Relaxed point defects in CuAu4 (R-3m)

Each is one defect in a periodic cell, named by the atoms that it adds and removes. Nearby atoms may have rearranged, and its site needn't be the most stable one. Unless it was free, the lattice is the bulk crystal's, which may come from another functional.

One Cu vacancy (Au48Cu11), relaxed in r2SCAN:
59
Lattice="8.6659 5.0032 0 -8.6659 5.0032 0 7.2216 -4.1694 11.4086" pbc="T T T"
Cu -4.333 2.502 0
Cu 4.333 2.502 0
Cu -1.487 2.572 0.004
Cu 1.483 2.568 0
Cu -2.887 5.006 0
Cu 0 5.003 0
Cu 2.887 5.001 0
Cu 5.695 5.005 0.004
Cu -1.483 7.438 0
Au -0.004 1.639 1.971
Au 2.868 1.657 2.047
Au -7.252 4.187 1.955
Au 7.244 4.187 1.971
Au -0.001 6.694 2.047
Au -2.872 1.658 2.058
Au -4.333 4.161 2.073
Au -1.438 4.175 2.078
Au 1.434 4.173 2.074
Au 4.332 4.161 2.078
Au -2.897 6.678 2.074
Au 2.896 6.676 2.073
Au -1.44 0.831 4.484
Au 1.433 0.828 4.466
Au 4.33 0.836 4.494
Au -5.784 3.339 4.491
Au -2.888 3.332 4.506
Au -0.005 3.329 4.507
Au 2.887 3.333 4.494
Au 5.781 3.344 4.507
Au 8.665 3.348 4.466
Au -1.443 5.84 4.494
Au 1.441 5.839 4.494
Au 4.336 5.839 4.506
Au 4.34 -2.506 6.918
Au -0.005 0.003 6.925
Au 2.885 -0.001 6.902
Au 5.781 -0.002 6.915
Au 8.664 -0.002 6.914
Au -1.443 2.489 6.942
Au 1.441 2.493 6.902
Au 4.334 2.504 6.914
Au 7.227 2.509 6.902
Au 10.11 2.505 6.902
Au 2.892 5.001 6.915
Au 5.789 5.009 6.942
Au 4.326 -0.838 9.335
Au 10.119 -0.841 9.334
Au 2.89 1.676 9.33
Au 5.788 1.664 9.334
Au 8.66 1.663 9.33
Au 11.555 1.676 9.335
Au 7.222 -0.857 9.362
Au 1.428 -0.824 9.35
Au -0.023 1.65 9.438
Au 4.354 4.18 9.362
Au 7.225 4.198 9.438
Au 5.808 -3.353 9.453
Cu 1.527 0.832 11.404
Cu 8.709 3.265 11.404
